Relaxed structures from a DFT study of the asymmetric 59° grain boundary (-3 1 7)/(0 0 -1) in MnP-type NiSi

They can include metastable forms and reference structures, such as a clean host or a free molecule. Learned potentials proposed many of the starting structures, and made any amorphous part.

A form of the boundary (178 Ni and 178 Si atoms), relaxed in r2SCAN:
356
Lattice="11.2607 0 -0.0039 -1.4901 12.071 0.0136 -0.4766 -4.0421 31.4606" pbc="T T T"
Ni 6.062 9.892 0.023
Si -0.001 10.87 0.103
Si 9.396 6.657 0.196
Ni 10.84 3.221 0.251
Ni 7.188 7.526 0.434
Si 8.641 4.113 0.466
Si 5.291 11.925 0.629
Ni 0.721 0.845 0.723
Ni 3.054 8.473 0.679
Si 8.282 9.595 0.777
Ni 7.849 1.886 0.964
Si 6.359 5.284 0.963
Si 5.618 2.68 1.145
Ni 4.171 6.153 1.118
Si 2.298 10.512 1.348
Ni 0.061 7.131 1.393
Ni 7.506 11.615 1.444
Si 3.31 3.871 1.568
Si 5.26 8.159 1.555
Ni 4.846 0.463 1.698
Ni 1.15 4.809 1.839
Si 2.654 1.33 1.881
Ni 8.328 5.885 2.081
Si -0.675 9.151 2.073
Si 2.277 6.793 2.245
Ni 4.515 10.203 2.193
Si 0.361 2.608 2.259
Ni 0.346 11.193 2.405
Ni 9.395 3.527 2.484
Si 10.909 0.091 2.604
Si 7.651 8.013 2.604
Ni 5.183 4.323 2.714
Si -0.745 5.533 2.948
Ni 1.541 8.816 2.872
Si 8.61 1.303 3.004
Ni 8.701 9.965 3.115
Ni 6.359 2.088 3.216
Si 6.434 10.771 3.327
Si 4.591 6.392 3.42
Ni 2.263 3.071 3.46
Si 7.382 4.251 3.451
Ni 9.746 7.568 3.65
Si 5.549 -0.175 3.8
Ni 3.376 0.687 3.934
Ni 5.778 8.398 3.86
Ni 10.556 1.861 4.103
Si 3.491 9.31 4.068
Si 1.583 5.117 4.172
Si 4.436 2.686 4.345
Si 1.131 10.519 4.397
Si 7.493 6.568 4.488
Ni 2.672 7.12 4.587
Ni -1.093 11.468 4.656
Ni 7.469 0.465 4.8
Si 9.742 3.922 4.763
Si 0.476 7.984 4.849
Ni 3.798 4.785 4.915
Si 1.478 1.414 5.006
Si 9.382 9.269 5.19
Ni -0.288 5.83 5.255
Si 6.764 2.648 5.437
Ni 7.219 10.43 5.405
Si 9.723 0.305 5.501
Ni 0.613 3.452 5.599
Ni 5.302 6.672 5.636
Ni 7.851 4.704 5.681
Ni 2.963 10.936 5.669
Ni 8.898 2.255 6.099
Ni 4.287 8.86 6.126
Ni 8.923 7.141 6.168
Si 6.89 8.377 6.16
Si 3.721 0.85 6.373
Ni 0.33 9.778 6.38
Ni 4.746 2.841 6.601
Si 2.595 3.903 6.56
Si 5.247 11.001 6.575
Si 3.292 6.452 6.69
Si 0.963 -0.33 6.903
Si 5.949 4.893 6.886
Ni 1.172 7.337 6.976
Ni 1.781 1.759 7.285
Si 10.688 2.647 7.438
Si 0.294 4.985 7.391
Si 9.831 8.825 7.516
Si 2.408 9.325 7.462
Si 9.158 -0.441 7.739
Si 6.599 1.839 7.74
Si 8.356 5.547 7.759
Si 5.472 7.484 7.887
Ni 3.072 -0.654 8.118
Ni -0.941 6.683 8.331
Ni 2.322 5.27 8.423
Ni 7.769 7.915 8.386
Ni 4.607 9.599 8.428
Ni -0.175 0.64 8.523
Ni 8.717 1.868 8.503
Si 3.255 3.085 8.712
Ni 5.45 3.65 8.725
Ni 7.131 -0.159 8.826
Ni 4.65 1.303 8.868
Ni 3.323 7.504 8.858
Ni 0.424 8.936 8.92
Ni 9.794 4.239 9.007
Ni 6.498 5.811 9.123
Ni 8.836 10.257 9.095
Ni 1.03 3.099 9.206
Si 4.979 -0.846 9.537
Si 1.927 0.809 9.543
Si 6.616 9.698 9.537
Si 7.539 3.624 9.597
Si 1.127 6.847 9.576
Si 4.265 5.353 9.668
Si 9.536 8.186 9.852
Si 10.325 2.165 9.98
Si 1.209 10.491 10.36
Si -0.301 -0.239 10.642
Si 8.004 1.211 10.602
Si -1.035 5.829 10.572
Si 7.248 7.289 10.632
Si 4.179 8.852 10.551
Si 4.998 2.76 10.728
Si 1.973 4.527 10.658
Ni 2.732 2.27 11.132
Ni 1.96 8.287 11.146
Ni 8.765 -0.917 11.204
Ni 5.811 0.626 11.159
Ni 8.066 5.132 11.237
Ni -0.903 9.744 11.201
Ni -0.182 3.749 11.322
Ni 5.039 6.72 11.261
Ni 1.686 -0.057 11.818
Ni 6.147 8.938 11.813
Ni 3.09 10.523 11.772
Ni 6.975 2.879 11.879
Ni 3.906 4.487 11.908
Ni 0.846 6.039 11.89
Ni 9.178 7.416 11.943
Ni 9.907 1.372 12.015
Si 6.83 -0.982 12.433
Si 3.854 0.625 12.404
Si 3.071 6.669 12.438
Si 0.876 2.097 12.516
Si 9.133 3.574 12.527
Si 6.133 5.08 12.465
Si 0.112 8.165 12.518
Si 8.383 9.596 12.461
Si 0.94 -1.546 13.384
Si 9.139 -0.138 13.436
Si 6.182 1.41 13.383
Si 3.16 2.996 13.409
Si 8.42 5.931 13.446
Si 5.423 7.486 13.418
Si 2.409 9.046 13.367
Si 0.172 4.509 13.46
Ni 3.123 -0.872 13.985
Ni 0.125 0.587 14.001
Ni 8.379 2.067 14.024
Ni 5.379 3.606 13.995
Ni 2.368 5.175 14.005
Ni -0.639 6.654 14.018
Ni 7.635 8.118 13.994
Ni 4.617 9.639 13.991
Ni 4.249 1.369 14.633
Ni 10.268 -1.687 14.667
Ni 7.227 -0.19 14.665
Ni 1.253 2.881 14.693
Ni 9.503 4.363 14.71
Ni 6.488 5.865 14.686
Ni 3.484 7.422 14.656
Ni 0.503 8.928 14.692
Si 5.037 -0.816 15.257
Si 2.043 0.708 15.262
Si 10.306 2.186 15.256
Si 7.291 3.677 15.261
Si 4.293 5.232 15.258
Si 1.292 6.763 15.271
Si 9.553 8.243 15.275
Si 6.548 9.714 15.256
Si 2.735 -1.651 16.208
Si -0.27 -0.18 16.189
Si 7.991 1.3 16.194
Si 4.99 2.831 16.207
Si 1.992 4.386 16.204
Si -1.023 5.877 16.208
Si 7.24 7.355 16.202
Si 4.246 8.879 16.208
Ni 8.78 -0.865 16.773
Ni 5.799 0.641 16.809
Ni 2.795 2.198 16.778
Ni -0.22 3.7 16.755
Ni 8.03 5.182 16.771
Ni 5.034 6.694 16.831
Ni 2.056 8.253 16.8
Ni -0.985 9.75 16.798
Ni 9.922 1.409 17.447
Ni 0.904 5.996 17.44
Ni 4.666 -1.576 17.474
Ni 1.648 -0.055 17.471
Ni 6.915 2.888 17.46
Ni 3.904 4.457 17.469
Ni 9.158 7.476 17.464
Ni 6.16 8.935 17.479
Si 3.86 0.577 18.047
Si 0.864 2.132 18.019
Si 9.111 3.554 18.005
Si 0.144 8.201 18.029
Si 6.875 -0.983 18.098
Si 6.123 5.067 18.056
Si 3.101 6.653 18.082
Si 8.344 9.609 18.081
Si 9.171 -0.102 18.947
Si 0.15 4.489 18.938
Si 8.407 5.966 18.949
Si 0.9 -1.533 19.004
Si 6.212 1.394 19.027
Si 3.15 2.983 19
Si 2.454 9.045 19.032
Si 5.429 7.437 19.061
Ni 0.105 0.647 19.522
Ni -0.624 6.691 19.45
Ni 8.438 2.024 19.575
Ni 5.377 3.576 19.556
Ni 2.308 5.184 19.586
Ni 7.597 8.12 19.647
Ni 6.193 -2.46 19.693
Ni 3.136 -0.875 19.652
Ni 9.465 4.314 20.143
Ni 4.244 1.342 20.204
Ni 1.217 2.931 20.228
Ni 10.186 -1.681 20.264
Ni 7.323 -0.224 20.319
Ni 6.551 5.793 20.333
Ni 3.472 7.437 20.306
Ni 0.518 8.98 20.261
Si 4.285 5.303 20.737
Si 2.035 0.774 20.832
Si 7.31 3.536 20.807
Si 9.584 8.302 20.823
Si 5.104 -0.789 20.913
Si 10.318 2.234 20.893
Si 1.279 6.852 20.863
Si 8.074 -2.428 21.104
Si -1.042 5.898 21.485
Si -0.253 -0.124 21.612
Si 5.018 2.71 21.797
Si 2.667 -1.635 21.928
Si 8.156 1.216 21.889
Si 1.744 4.438 21.868
Si 7.356 7.254 21.922
Si 4.304 8.909 21.927
Ni 2.785 2.252 22.342
Ni 8.253 4.964 22.259
Ni 0.448 -2.194 22.37
Ni 8.86 -0.873 22.545
Ni -0.51 3.824 22.458
Ni 5.96 0.559 22.607
Ni 4.633 6.76 22.596
Ni 2.152 8.222 22.639
Ni 3.833 4.413 22.74
Si 6.029 4.978 22.753
Ni 9.458 7.423 22.942
Ni 4.676 -1.536 23.037
Ni 6.961 2.793 23.041
Ni 0.566 6.195 22.962
Ni 1.514 0.148 23.079
Ni 10.224 1.38 23.134
Ni 6.211 8.717 23.347
Si 3.811 0.578 23.577
Si 0.927 2.516 23.705
Si 2.685 6.224 23.725
Si 0.125 8.504 23.725
Si -0.548 -0.762 23.949
Si 6.875 -1.262 24.003
Si -1.405 5.416 24.027
Si 8.989 3.078 24.074
Ni 7.502 6.304 24.18
Ni 8.111 0.726 24.489
Si 3.334 3.17 24.578
Si 8.32 8.393 24.562
Si 5.992 1.61 24.775
Si 4.036 -2.938 24.889
Si 6.689 4.16 24.905
Ni 4.537 5.222 24.864
Ni 8.953 -1.715 25.085
Si 5.562 7.213 25.092
Ni 4.996 -0.797 25.338
Si 2.393 -0.314 25.305
Ni 0.36 0.922 25.297
Ni 0.386 5.808 25.366
Ni 6.321 -2.873 25.796
Ni 3.981 1.391 25.829
Ni 1.432 3.359 25.783
Ni 8.671 4.611 25.866
Si 2.519 5.415 26.027
Si -0.44 7.758 25.964
Ni 2.064 -2.367 26.06
Ni 9.571 2.233 26.21
Si -0.099 -1.206 26.275
Ni 5.485 3.278 26.549
Si 7.805 6.649 26.458
Si 8.807 0.079 26.616
Si -0.459 4.141 26.702
Ni 1.814 7.598 26.664
Ni 10.376 -3.405 26.809
Ni 6.612 0.943 26.877
Si 1.791 1.495 26.977
Si 8.152 -2.456 27.068
Si 4.847 5.377 27.12
Si 7.7 2.946 27.293
Si 5.792 -1.247 27.397
Ni -1.273 6.202 27.362
Ni 5.907 7.376 27.531
Ni 3.505 -0.335 27.605
Si 3.734 8.238 27.665
Ni -0.463 0.495 27.815
Si 4.693 1.671 28.045
Si 1.901 3.812 28.014
Ni 7.02 4.992 28.004
Si 2.849 -2.708 28.138
Ni 2.925 5.975 28.249
Ni 0.582 -1.902 28.35
Si 10.028 2.53 28.517
Si 0.673 6.76 28.461
Ni 7.742 -0.753 28.593
Ni 4.1 3.74 28.75
Si 1.632 0.05 28.861
Si -1.626 7.972 28.861
Ni -0.112 4.536 28.981
Ni 8.937 -3.13 29.06
Si 7.006 1.27 29.22
Si 8.922 5.455 29.205
Ni 4.769 -2.14 29.272
Si 9.958 -1.089 29.392
Ni 0.955 2.178 29.384
Ni 8.133 3.254 29.626
Si 6.629 6.733 29.584
Ni 4.437 7.6 29.766
Si 4.023 -0.096 29.91
Si 5.973 4.192 29.897
Ni 1.777 -3.552 30.021
Si 6.985 -2.449 30.116
Ni 9.222 0.932 30.072
Ni 5.112 1.91 30.347
Si 3.665 5.383 30.319
Si 2.925 2.779 30.502
Ni 1.434 6.177 30.501
Si 1.001 -1.532 30.688
Ni 8.562 7.218 30.742
Si 3.992 -3.862 30.836
Ni 6.229 -0.41 30.786
Ni 2.095 0.537 31.031
Si 0.642 3.95 30.998
Ni -1.556 4.842 31.214
Si -0.113 1.406 31.268
Si 9.284 -2.807 31.362
Ni 3.222 -1.829 31.442

A form of the boundary (178 Ni and 178 Si atoms), relaxed in r2SCAN:
356
Lattice="11.2607 0 -0.0006 -1.4901 12.071 0.0093 -1.1538 -4.8086 31.547" pbc="T T T"
Ni 9.411 2.151 0.085
Si 9.424 10.79 0.145
Ni 5.278 3.14 0.333
Si 7.553 6.551 0.254
Ni 1.484 7.571 0.376
Si 10.487 4.175 0.454
Si 8.62 -0.066 0.555
Ni 8.64 8.567 0.628
Ni 6.404 0.801 0.783
Si 6.424 9.443 0.809
Ni 2.263 1.784 1.039
Si 4.544 5.187 0.987
Ni 9.754 6.217 1.097
Si 7.493 2.813 1.158
Ni 5.619 7.218 1.308
Si 4.113 10.652 1.258
Si 3.407 8.078 1.523
Ni 1.899 11.514 1.481
Ni 10.542 0.442 1.729
Si 1.541 3.832 1.682
Ni 6.762 4.86 1.776
Si 4.469 1.464 1.85
Ni 2.619 5.848 2.047
Si 1.114 9.291 1.95
Si 0.422 6.731 2.248
Ni -1.078 10.174 2.185
Si 9.812 2.488 2.399
Ni 6.046 11.166 2.401
Ni 3.738 3.512 2.534
Si 1.474 0.121 2.582
Si 9.386 7.935 2.683
Ni -0.368 4.514 2.759
Ni 7.197 8.803 2.82
Si 8.69 5.347 2.967
Si 6.807 1.127 3.094
Ni 3.029 9.804 3.109
Ni 0.747 2.176 3.234
Si 8.25 10.833 3.222
Si 6.404 6.602 3.309
Ni 7.889 3.147 3.473
Si 5.691 4.017 3.644
Ni 4.155 7.452 3.552
Si 3.77 -0.229 3.787
Ni 0.055 8.466 3.817
Ni 9.023 0.807 3.931
Si 5.249 9.468 3.852
Ni 4.851 1.807 4.143
Si 3.393 5.261 4.1
Ni 1.185 6.13 4.292
Si 2.662 2.682 4.439
Ni 8.287 7.048 4.536
Si -0.693 10.484 4.542
Ni 5.97 -0.562 4.586
Si 2.257 8.171 4.667
Si 0.37 3.903 4.812
Ni 1.864 0.471 4.879
Ni 9.426 4.766 5.047
Si -0.327 1.327 5.114
Si 7.581 9.099 5.13
Ni 5.401 5.817 5.174
Si -0.764 6.813 5.329
Ni 1.511 10.22 5.361
Ni 8.595 11.129 5.522
Si 8.581 2.509 5.553
Ni 6.412 3.364 5.679
Si 7.909 -0.045 5.772
Si 4.604 7.827 5.854
Ni 2.265 4.456 5.996
Ni 9.718 8.85 6.042
Si 5.62 1.149 6.118
Ni 5.678 9.839 6.069
Si 7.477 5.389 6.15
Si 4.496 4.212 6.445
Ni 3.378 2.134 6.519
Si 3.466 10.679 6.541
Ni -0.743 3.065 6.639
Si 1.561 6.522 6.595
Ni 6.813 7.527 6.689
Si 2.688 -0.057 6.938
Ni 2.667 8.467 6.922
Ni 0.41 0.922 7.204
Ni 7.48 1.584 7.414
Si 9.803 5.127 7.379
Ni 3.868 6.219 7.41
Si 0.535 9.433 7.386
Si 1.424 3.053 7.634
Ni -0.378 7.24 7.555
Si 9.325 10.666 7.575
Ni 8.564 -0.765 7.888
Ni 4.76 0.499 8.098
Si 8.682 7.534 8.089
Si 5.543 2.728 8.189
Si 5.717 9.376 8.226
Si 9.624 1.215 8.273
Ni 0.713 5.196 8.371
Ni 7.766 5.465 8.449
Ni 3.499 3.989 8.461
Ni 1.426 -0.744 8.629
Si 8.618 3.331 8.823
Ni 3.499 10.065 8.777
Ni 2.563 1.6 9.042
Si 5.462 5.335 8.967
Si 3.952 7.799 9.011
Si 6.618 -0.428 9.081
Ni -0.397 3.029 9.095
Ni 1.598 7.96 9.082
Ni -1.131 9.096 9.134
Ni 6.572 7.541 9.309
Si 7.87 9.58 9.337
Si 3.367 -0.512 9.746
Si 0.392 0.938 9.723
Si 2.484 5.604 9.71
Si -0.329 6.957 9.775
Ni 6.744 3.614 9.962
Si 9.083 -0.089 10.489
Si 3.179 3.237 10.583
Si 0.183 4.58 10.601
Si 8.392 6.205 10.57
Si 0.956 -1.404 10.735
Si 5.994 1.604 10.691
Si 2.444 9.385 10.703
Ni 9.174 4 11.109
Ni 6.215 5.655 11.219
Ni 3.049 7.21 11.219
Si 5.28 7.707 11.152
Ni 6.936 -0.368 11.316
Ni 3.83 1.119 11.297
Ni 1.037 2.48 11.253
Ni 0.317 8.537 11.293
Ni 8.576 10.052 11.353
Ni 8.11 1.748 11.814
Ni -0.93 6.262 11.834
Ni -0.215 0.27 11.891
Ni 5.002 3.331 11.949
Ni 2.073 4.809 11.928
Ni 7.431 7.81 11.906
Ni 2.835 -1.179 12.032
Ni 4.257 9.44 12.08
Si 10.267 2.429 12.422
Si 7.253 3.905 12.379
Si 4.258 5.517 12.431
Si 6.534 10.001 12.398
Si 5.009 -0.474 12.531
Si -1.644 8.458 12.537
Si 1.967 0.924 12.607
Si 1.255 6.957 12.612
Si 9.559 4.759 13.344
Si 7.366 0.361 13.444
Si 6.636 6.343 13.421
Si 10.357 -1.215 13.478
Si 4.326 1.861 13.49
Si 1.325 3.313 13.457
Si 3.545 7.892 13.511
Si 0.596 9.355 13.504
Ni 9.571 0.956 14.014
Ni 6.55 2.493 14.022
Ni 3.513 4.023 14.041
Ni 8.866 6.945 14.025
Ni 5.814 8.504 13.981
Ni 4.247 -1.996 14.105
Ni 1.276 -0.548 14.134
Ni 0.494 5.47 14.074
Ni 8.404 -1.3 14.673
Ni 5.416 0.233 14.725
Ni -0.608 3.237 14.681
Ni 7.676 4.727 14.661
Ni 4.667 6.239 14.658
Ni 2.407 1.733 14.771
Ni 1.652 7.753 14.785
Ni -1.325 9.262 14.752
Si 7.733 8.59 15.231
Si 6.211 -1.975 15.256
Si 0.199 1.091 15.331
Si 8.481 2.578 15.277
Si 5.453 4.063 15.28
Si 2.438 5.571 15.325
Si 3.198 -0.431 15.376
Si -0.537 7.089 15.36
Si 9.152 0.197 16.19
Si 6.177 1.716 16.226
Si 8.416 6.195 16.219
Si 5.417 7.717 16.174
Si 0.882 -1.303 16.32
Si 3.163 3.223 16.271
Si 0.134 4.708 16.274
Si 2.404 9.261 16.294
Ni 9.94 -1.976 16.798
Ni 6.963 -0.466 16.766
Ni 6.208 5.553 16.78
Ni 3.199 7.053 16.825
Ni 3.948 1.048 16.892
Ni 0.939 2.559 16.89
Ni 9.223 4.05 16.869
Ni 0.211 8.587 16.877
Ni 7.339 7.834 17.417
Ni 4.368 9.283 17.446
Ni -0.251 0.342 17.525
Ni 8.121 1.816 17.476
Ni 5.102 3.264 17.509
Ni 2.065 4.793 17.529
Ni -0.956 6.33 17.537
Ni 2.801 -1.217 17.57
Si 8.019 -2.069 18.046
Si 5.07 -0.605 18.04
Si 1.979 0.943 18.13
Si 7.29 3.974 18.094
Si 4.289 5.425 18.061
Si 1.249 6.925 18.106
Si -1.742 8.502 18.073
Si -0.944 2.527 18.206
Si 7.36 0.329 18.939
Si 6.648 6.363 18.944
Si 10.259 -1.171 19.014
Si 3.606 7.76 19.019
Si 4.357 1.77 19.12
Si -1.652 4.857 19.129
Si 2.081 -2.715 19.153
Si 1.362 3.381 19.171
Ni 4.358 -2.153 19.47
Ni 5.78 8.466 19.519
Ni 1.184 -0.524 19.645
Ni 6.543 2.478 19.623
Ni 3.613 3.955 19.601
Ni 9.546 1.025 19.717
Ni 0.505 5.538 19.737
Ni 8.83 7.017 19.66
Ni 0.039 -2.766 20.198
Ni 1.679 7.654 20.235
Ni 8.298 -1.25 20.257
Ni 5.566 0.077 20.332
Ni 2.4 1.632 20.332
Ni 7.578 4.806 20.298
Ni 4.785 6.168 20.253
Si 3.335 -0.42 20.398
Ni -0.559 3.286 20.442
Si 6.171 -2.099 20.848
Si 7.659 8.69 20.816
Si 8.432 2.706 20.95
Si 2.621 5.682 20.859
Si 0.223 1.081 20.981
Si 5.436 4.05 20.968
Si -0.468 7.375 21.061
Ni 1.871 3.672 21.589
Si 8.944 0.329 21.775
Si 6.131 1.682 21.84
Si 8.223 6.349 21.828
Si 5.248 7.799 21.804
Si 0.745 -2.293 22.213
Ni 2.043 -0.254 22.241
Ni 9.746 -1.809 22.417
Ni 7.017 -0.674 22.469
Si 4.663 -0.513 22.54
Ni 9.012 4.257 22.455
Ni 6.052 5.686 22.509
Si 1.997 7.714 22.47
Si 3.153 1.951 22.584
Si -0.003 3.955 22.728
Ni 5.116 -2.779 22.774
Ni 7.189 8.031 22.922
Ni 0.849 1.821 23.102
Ni 5.116 3.297 23.09
Ni 7.902 2.09 23.179
Si 2.898 -2.09 23.324
Si -1.009 6.072 23.277
Si 3.072 4.559 23.362
Si -0.067 -0.248 23.462
Ni 3.855 6.788 23.452
Ni 0.051 8.051 23.662
Si 7.191 4.233 23.917
Si -0.71 -3.379 23.976
Ni 8.993 0.046 23.996
Ni 4.747 1.068 24.14
Ni 1.135 5.703 24.136
Si 8.08 -2.147 24.165
Si -1.188 2.16 24.171
Ni 8.205 6.364 24.347
Ni 5.948 -1.181 24.629
Si 5.927 7.344 24.612
Ni 1.802 -0.24 24.862
Ni 9.358 4.221 24.911
Si 5.149 -3.393 25.009
Si 7.054 0.764 24.956
Ni 5.237 5.152 25.031
Si 4.119 3.075 25.106
Si 1.138 1.897 25.4
Si 2.995 6.137 25.432
Ni 2.937 -2.552 25.481
Ni -1.103 -1.563 25.508
Ni 6.35 2.83 25.554
Si 4.011 -0.54 25.697
Si 0.706 7.331 25.778
Ni 2.203 3.923 25.872
Ni 0.02 -3.843 26.028
Si 0.034 4.777 25.997
Ni 7.104 -2.933 26.19
Si 9.379 0.474 26.221
Si 1.034 -1.812 26.421
Ni 3.214 1.47 26.377
Si 8.942 5.96 26.437
Ni -0.811 2.521 26.504
Si 8.245 3.383 26.739
Ni 6.751 6.815 26.672
Si 6.358 -0.885 26.883
Si 9.308 -3.197 27.009
Ni 0.328 0.238 27.015
Ni 2.645 7.849 26.965
Si 5.953 4.605 27.112
Ni 7.43 1.156 27.259
Ni 3.764 5.479 27.408
Si 5.222 2.026 27.451
Ni -0.408 6.479 27.62
Si 3.366 -2.182 27.699
Ni 8.56 -1.179 27.733
Si 4.845 7.515 27.763
Si 2.924 3.27 27.906
Ni 4.46 -0.165 27.998
Ni 0.726 4.139 28.077
Si 2.211 0.685 28.242
Si 0.365 -3.547 28.328
Ni 7.868 5.11 28.316
Ni 5.586 -2.518 28.442
Si 1.808 6.159 28.457
Si -0.075 1.939 28.583
Ni 1.418 -1.517 28.73
Ni 8.983 2.773 28.792
Si -0.771 -0.648 28.868
Ni 4.877 3.775 29.017
Si 7.141 7.165 28.968
Ni 2.569 -3.88 29.149
Si -1.197 4.799 29.151
Si 8.193 0.556 29.302
Ni 9.693 -2.887 29.366
Ni 5.996 1.438 29.503
Si 7.501 -2.005 29.6
Si 4.146 5.822 29.7
Ni 1.853 2.426 29.775
Ni -1.927 6.844 29.822
Si 7.074 3.455 29.869
Si 5.208 -0.792 30.027
Ni 6.716 -4.228 30.07
Ni 2.996 0.068 30.242
Si 4.502 -3.366 30.292
Si 1.122 4.473 30.393
Ni -1.139 1.07 30.453
Ni 6.352 5.503 30.512
Si 4.071 2.099 30.564
Si 2.191 -2.156 30.741
Ni 2.212 6.486 30.768
Ni -0.025 -1.28 30.923
Si 1.486 -4.719 30.986
Si -1.872 3.112 31.096
Ni 7.131 -0.285 31.175
Ni 3.337 4.147 31.218
Si 1.062 0.735 31.296
Si -0.809 -3.503 31.406
Ni -0.796 5.136 31.465
